Relaxed surfaces of ZrCoIn (P-62m)

Miller indices refer to the conventional cell with roughly a = 7.4 Å, c = 3.3 Å. A slab's termination, or an adsorbate's site, needn't be the most stable one. Unless it was free, the lattice is the bulk crystal's, which may come from another functional.

A (11-21) slab (15 Co, 15 In and 15 Zr atoms, net moment 7 μB), relaxed in r2SCAN with the first 13 atoms held:
45
Lattice="8.1221 0 0 -1.9566 7.8829 0 0 0 26.2132" pbc="T T F"
Co 5.464 0.063 11.238
Co -1.255 5.318 11.238
Co 2.806 3.588 12.484
In 1.201 1.547 12.57
Zr 5.549 7.096 12.987
In 5.303 3.999 13.068
In 2.615 6.113 13.059
Zr 4.147 1.158 13.478
Zr 0.125 4.303 13.478
Co 6.867 1.857 13.73
Co 0.148 7.112 13.73
Co 4.209 5.381 14.975
In 2.604 3.341 15.062
In 4.677 5.982 7.524
In 2.758 0.231 7.707
Co 0.166 0.201 7.757
In -0.389 2.743 7.753
Zr 2.796 3.612 8.04
Zr 5.523 0.685 8.65
Zr -0.661 5.541 8.634
Co 5.439 3.633 8.822
Co 2.208 6.129 8.811
Co 1.357 1.686 9.427
In 5.974 7.645 10.222
In 3.81 2.194 10.54
In 1.209 4.219 10.534
Zr 4.136 5.283 10.513
Zr 6.794 2.553 10.973
Zr 0.846 7.206 10.957
In 5.965 0.02 15.514
Zr 0.771 0.991 15.533
In -1.419 5.794 15.51
Zr 5.565 2.957 15.97
Zr 1.52 6.111 15.978
Co 3.511 1.053 16.265
Co 0.174 3.662 16.278
Co 5.583 7.129 17.444
Zr 2.248 2.835 17.847
In 4.036 5.173 17.936
Zr 4.79 0.133 18.263
In 7.457 1.729 18.257
Zr -1.029 4.71 18.259
In -0.126 7.665 18.274
Co 4.916 2.676 18.379
Co 1.411 5.418 18.382

A (10-10) slab (6 Co, 6 In and 6 Zr atoms, net moment 1.1 μB), relaxed in r2SCAN:
18
Lattice="3.3757 0 0 0 7.3874 0 0 0 26.5039" pbc="T T F"
Zr 0 5.86 7.757
In 1.688 1.089 7.976
Co 1.688 3.798 8.05
Co 0 0.015 9.818
Zr 0 2.918 10.007
In 1.688 5.435 10.227
In 1.688 0.887 11.664
Co 1.688 3.632 12.196
Zr 0 5.851 12.737
Zr 0 2.157 13.763
Co 1.688 7.326 14.315
In 1.688 4.581 14.841
In 1.688 1.752 16.276
Zr 0 6.617 16.505
Co 0 3.723 16.685
Co 1.688 0.126 18.446
In 1.688 4.819 18.559
Zr 0 2.212 18.737

A (10-11) slab (12 Co, 12 In and 12 Zr atoms, net moment 4.2 μB), relaxed in r2SCAN with the first 14 atoms held:
36
Lattice="7.3874 0 0 3.6937 7.2336 0 0 0 26.6444" pbc="T T F"
Co 7.387 6.135 11.179
Zr 4.439 1.575 11.677
Co 7.387 1.575 11.677
Co 3.694 4.249 12.175
In 6.407 3.879 12.37
Zr 5.168 6.551 12.868
In 1.974 2.356 13.173
Zr 8.861 5.409 13.471
In 6.394 0.854 13.966
Co 3.694 0.477 14.165
Zr 4.439 3.15 14.663
Co 7.387 3.151 14.663
Co 3.694 5.824 15.16
In 6.407 5.454 15.356
Zr 1.653 2.251 7.782
In 2.795 4.981 7.947
Co 7.537 4.58 8.475
Co 0.052 0.037 8.664
Zr 8.079 7.132 8.837
In 6.248 2.298 9.062
Co 3.565 2.65 9.281
Zr 5.179 4.942 9.889
In 1.968 0.729 10.262
Zr 8.83 3.794 10.526
In 10.104 6.501 10.99
Zr 1.436 0.919 15.839
In 9.356 3.998 16.083
Zr 8.857 7.033 16.431
Co 3.601 2.087 17.037
In 6.281 2.389 17.262
Zr 4.444 4.79 17.547
Co 7.433 4.657 17.709
Co 0.11 0.069 17.975
In 6.489 6.984 18.395
Zr 1.665 2.519 18.588
In 9.393 5.607 19.092

A (11-20) slab (9 Co, 9 In and 9 Zr atoms, net moment 2.6 μB), relaxed in r2SCAN with the first 9 atoms held:
27
Lattice="3.3757 0 0 0 12.7954 0 0 0 25.3555" pbc="T T F"
In 1.688 1.706 11.194
In 1.688 11.082 11.207
Co 0 0 12.187
Co 1.688 4.265 12.187
Co 1.688 8.53 12.187
Zr 0 6.398 12.933
Zr 0 2.553 13.662
Zr 0 10.242 13.661
In 1.688 0.007 14.162
In 1.688 4.591 7.503
In 1.688 8.159 7.525
Co 0 6.374 8.35
Co 1.688 2.084 8.549
Co 1.688 10.699 8.55
Zr 0 -0.001 9.251
Zr 0 3.801 9.948
Zr 0 8.987 9.963
In 1.688 6.398 10.408
In 1.688 8.084 14.84
In 1.688 4.725 14.935
Co 1.688 10.645 15.944
Co 1.688 2.056 15.964
Co 0 6.501 16.001
Zr 0 12.743 16.567
Zr 0 9.081 17.118
Zr 0 3.542 17.193
In 1.688 6.092 18.001

A (21-31) slab (18 Co, 18 In and 18 Zr atoms, net moment 4 μB), relaxed in r2SCAN with the first 21 atoms held:
54
Lattice="8.1221 0 0 -0.5537 9.9924 0 0 0 26.6591" pbc="T T F"
Co 0.148 8.441 11.296
In 5.303 5.261 11.432
In 1.201 2.763 11.56
Zr 0.125 5.658 11.753
Zr 7.506 0.606 12.546
Zr 4.147 2.612 12.537
Co 6.867 3.352 12.606
Co 4.209 7.075 12.934
In 4.018 9.665 12.862
Co 2.104 0.807 13.262
In 6.706 7.62 13.397
In 2.604 5.121 13.526
Zr 1.527 8.017 13.719
Zr 0.787 2.964 14.512
Zr 5.55 4.97 14.503
Co 0.148 5.71 14.572
In 5.975 2.031 14.827
Co 5.612 9.434 14.9
Co 3.507 3.165 15.228
In -0.013 9.978 15.363
In 4.007 7.48 15.492
In 2.295 0.38 7.512
In 6 7.926 7.609
Zr 5.221 0.572 8.18
In 1.021 4.827 8.671
Co 3.447 8.54 8.734
Zr 4.048 5.917 8.756
Zr 0.702 7.735 8.818
Co 1.394 2.325 9.003
In 3.913 2.929 9.308
Co 6.847 6.102 9.415
In 7.928 0.343 9.456
Zr 6.842 3.202 9.919
Zr 2.726 0.243 10.598
Co 5.47 0.991 10.633
Zr 5.515 8.235 10.607
Co 2.794 4.734 10.834
In 2.59 7.307 10.975
Zr 3.498 0.406 15.688
Zr 2.191 5.31 16.405
Zr 7.025 7.32 16.373
Co 1.557 8.076 16.543
Co 7.407 1.61 16.977
In 7.364 4.335 16.997
Co 4.828 5.451 17.165
Zr 4.688 2.875 17.5
In 1.764 2.403 17.572
In 5.385 9.678 17.832
Co 3.335 0.215 18.212
Zr 0.392 9.458 18.294
Zr 3.303 7.586 18.351
Co 6.029 6.835 18.574
Co 2.855 4.798 18.774
In 0.586 6.428 18.874

A (30-32) slab (24 Co, 24 In and 24 Zr atoms, net moment 8.2 μB), relaxed in r2SCAN with the first 32 atoms held:
72
Lattice="7.3874 0 0 0 16.318 0 0 0 24.7899" pbc="T T F"
In 1.974 1.042 10.416
Co 0 6.487 10.412
Zr 0.746 9.206 10.412
Co 3.694 9.206 10.412
Co 0 11.926 10.412
In 2.713 11.598 10.672
Zr 1.474 14.316 10.673
Zr 5.168 13.303 11.474
In 6.394 16.028 11.47
Co 0 2.095 11.735
Zr 4.439 2.095 11.735
Co 3.694 4.815 11.735
In 5.668 10.248 11.74
Co 3.694 15.693 11.735
In 6.407 4.486 11.995
Zr 5.168 7.205 11.996
Zr 1.474 6.192 12.797
In 2.7 8.916 12.794
In 1.974 3.137 13.063
Co 0 8.582 13.059
Zr 0.746 11.301 13.059
Co 3.694 11.301 13.059
Co 0 14.021 13.059
Zr 1.474 0.093 13.319
In 2.713 13.693 13.319
In 6.394 1.805 14.117
Zr 5.168 15.398 14.121
Co 3.694 1.47 14.382
Co 0 4.19 14.382
Zr 4.439 4.19 14.382
Co 3.694 6.91 14.382
In 5.668 12.343 14.387
In 2.808 4.647 7.39
Zr 1.605 1.969 7.709
Co 3.648 7.044 7.729
In 1.881 15.191 7.692
In 2.677 9.476 7.853
Zr 0.726 6.918 7.988
Co 0.141 4.486 8.055
Co 0.055 9.965 8.095
Zr 1.371 12.159 8.223
In 6.379 14.024 8.635
Zr 5.273 11.24 8.895
Co 0.005 0.111 9.04
In 6.21 2.351 8.995
In 5.628 8.175 8.975
Co 3.658 13.655 9.137
Co 3.57 2.737 9.17
Zr 4.364 16.22 9.192
Zr 5.184 5.1 9.367
Zr 1.446 4.072 10.173
In 2.734 6.819 10.19
In 6.43 6.576 14.587
Zr 5.13 9.314 14.62
Zr 1.45 8.306 15.416
Co 7.277 10.667 15.625
Zr 0.67 13.485 15.608
Co 7.351 16.056 15.637
In 1.935 5.229 15.833
In 2.532 11.04 15.757
Co 3.711 13.313 15.77
Zr 1.593 2.162 15.91
In 2.679 15.691 16.158
Zr 5.043 1.257 16.573
Co 3.749 3.433 16.683
Co 3.842 8.906 16.744
Zr 4.465 6.435 16.801
In 6.405 3.907 16.944
Co 7.325 6.374 17.05
Zr 5.299 11.418 17.084
In 5.594 14.519 17.12
In 6.483 8.736 17.428

A (20-21) slab (15 Co, 15 In and 15 Zr atoms, net moment 3.8 μB), relaxed in r2SCAN with the first 16 atoms held:
45
Lattice="7.3874 0 0 3.6937 9.3011 0 0 0 25.9228" pbc="T T F"
In 1.974 1.22 11.457
Zr 5.168 7.545 12.144
Co 3.694 5.142 12.226
In 6.407 4.854 12.53
Zr 4.439 2.45 12.613
Co 7.387 2.45 12.613
In 6.394 0.052 12.69
Co 7.387 9.059 13
Zr 8.861 6.657 13.081
In 1.974 3.67 13.779
Zr 1.474 0.694 14.466
Co 3.694 7.593 14.548
Zr 4.439 4.9 14.935
Co 7.387 4.901 14.935
In 6.407 7.304 14.852
In 6.394 2.502 15.012
Zr 5.25 2.651 7.738
In 9.994 9.098 7.689
In 2.665 4.296 7.772
Co 3.745 0.497 7.892
Co 3.637 6.672 7.908
Zr 8.079 6.583 8.19
Zr 1.445 1.715 8.536
Co 7.414 4.123 8.569
In 5.629 8.029 8.949
Co 3.701 2.629 9.846
Zr 5.153 5.086 9.774
Co 0.016 0.022 10.17
In 6.383 2.391 10.319
Zr 8.09 9.262 10.301
In 10.118 6.918 10.382
Co 7.395 6.559 10.629
Zr 8.892 4.198 10.746
Co 3.672 2.239 15.379
Zr 8.819 9.131 15.361
In 9.31 6.14 16.195
Zr 1.541 3.153 16.719
Co 7.348 0.686 16.81
Zr 4.415 7.48 17.071
Co 3.726 4.465 17.325
Co 7.29 7.394 17.285
In 2.651 0.488 17.412
Zr 5.061 2.321 17.536
In 6.344 5.031 17.537
In 9.256 8.664 18.36
